Relaxed structures: Zn0.625Cd0.375Se/Zn0.125Mg0.875S0.375Se0.625 on Zn0.625Cd0.375Se(001)

Each layer is strained to the substrate's lattice, and an alloy is one quasirandom cell.

Bulk Zn0.125Mg0.875S0.375Se0.625, strained in its (001) plane (14 Mg, 6 S, 10 Se and 2 Zn atoms), relaxed in r2SCAN+rVV10:
32
Lattice="8.235 0 0 0 8.235 0 0 0 11.4955" pbc="T T T"
Mg 0 4.177 0.627
Zn 4.1 4.189 0.619
Mg 0.062 8.176 0.695
Zn 4.037 8.164 0.684
Se 6.106 8.216 2.049
Se 2.113 4.132 2.067
Se 6.11 4.134 2.052
S 2.118 8.218 2.061
Mg 2.114 1.994 3.497
Mg 2.106 6.24 3.511
Mg 6.17 2.056 3.554
Mg 6.149 6.177 3.582
Se 0.038 2.03 5.023
Se 0.028 6.205 5.021
Se 4.118 2.037 5.078
Se 4.101 6.196 5.082
Mg 0.06 4.123 6.504
Mg 4.057 4.121 6.548
Mg -0.001 8.23 6.6
Mg 4.118 8.229 6.612
S 2.054 4.143 7.958
Se 6.18 4.155 7.969
S 2.062 8.208 7.963
S 6.173 8.202 7.97
Mg 6.148 1.998 9.332
Mg 2.062 2.059 9.261
Mg 2.063 6.176 9.373
Mg 6.167 6.244 9.473
Se 0.013 2.036 10.749
S 0.027 6.199 10.75
Se 4.082 2.04 10.836
S 4.084 6.196 10.829

A superlattice of the two layers (7 Cd, 20 Mg, 7 S, 41 Se and 21 Zn atoms), relaxed in r2SCAN:
96
Lattice="8.235 0 0 0 8.235 0 0 0 34.7067" pbc="T T T"
Zn 0.007 0.012 0.725
Zn 0.016 4.103 0.72
Zn 4.139 0.018 0.778
Cd 4.125 4.107 0.798
Se 2.057 0.009 2.115
Se 6.205 0.007 2.145
Se 1.932 4.113 2.243
Se 6.324 4.113 2.256
Zn 2.028 2.021 3.548
Zn 2.027 6.217 3.531
Zn 6.232 2.025 3.579
Zn 6.23 6.212 3.569
Se 4.105 6.177 4.845
Se 4.108 2.058 4.854
Se 0.036 1.943 4.992
Se 0.036 6.293 4.982
Cd 0.063 4.121 6.489
Cd 4.039 4.121 6.499
Zn 0.05 8.232 6.494
Cd 4.038 8.232 6.505
Se 6.285 8.233 7.878
Se 6.173 4.119 8.019
Se 1.924 8.233 8.114
Se 2.046 4.118 8.25
Zn 2.01 2.02 9.575
Cd 6.24 2.009 9.564
Zn 2.01 6.214 9.577
Cd 6.24 6.225 9.568
Se 4.019 1.927 10.975
Se 4.019 6.306 10.976
Se 0.108 2.057 11.152
Se 0.108 6.177 11.154
Cd 4.094 4.116 12.43
Zn 0.036 0 12.529
Zn 4.078 -0.001 12.477
Zn 0.038 4.116 12.535
Se 6.152 0.001 13.843
Se 2.081 0.001 13.922
Se 6.252 4.116 13.947
Se 1.993 4.116 14.008
Zn 2.073 2.036 15.321
Zn 6.157 2.026 15.285
Zn 2.072 6.2 15.313
Zn 6.162 6.209 15.278
Se 8.226 2.02 16.631
Se 8.227 6.215 16.634
Se 4.12 2.044 16.706
Se 4.121 6.189 16.705
Zn 4.117 4.118 18.08
Mg 8.224 4.116 18.067
Zn 4.073 8.233 18.131
Mg 0.056 0.001 18.164
S 2.13 0.005 19.498
Se 6.115 0.006 19.533
Se 2.108 4.11 19.511
Se 6.12 4.111 19.526
Mg 2.09 6.245 20.939
Mg 2.093 1.986 20.964
Mg 6.151 6.175 21.03
Mg 6.15 2.059 21.055
Se 0.03 2.033 22.508
Se 0.029 6.2 22.473
Se 4.089 6.198 22.516
Se 4.09 2.035 22.555
Mg 0.066 4.133 23.985
Mg 4.044 4.135 24
Mg 0 8.216 24.06
Mg 4.113 8.214 24.071
S 2.059 4.148 25.429
Se 6.167 4.152 25.428
S 2.062 8.203 25.43
S 6.167 8.202 25.43
Mg 2.078 2.058 26.729
Mg 6.146 1.994 26.805
Mg 2.074 6.176 26.845
Mg 6.15 6.243 26.925
Se 0.021 2.043 28.209
S 0.021 6.192 28.194
Se 4.084 2.042 28.318
S 4.084 6.195 28.306
Mg -0.001 4.185 29.585
Zn 4.096 4.193 29.612
Mg 0.081 8.166 29.629
Zn 4.04 8.162 29.666
Se 6.118 4.143 31.032
S 2.101 8.206 31.03
Se 6.138 8.208 30.993
Se 2.099 4.143 31.057
Mg 2.076 1.982 32.459
Mg 6.172 2.04 32.498
Mg 2.075 6.25 32.516
Mg 6.172 6.195 32.554
Se 4.116 1.954 33.986
Se 0.014 2.054 34.014
Se 4.116 6.288 34.027
Se 0.014 6.179 34.054
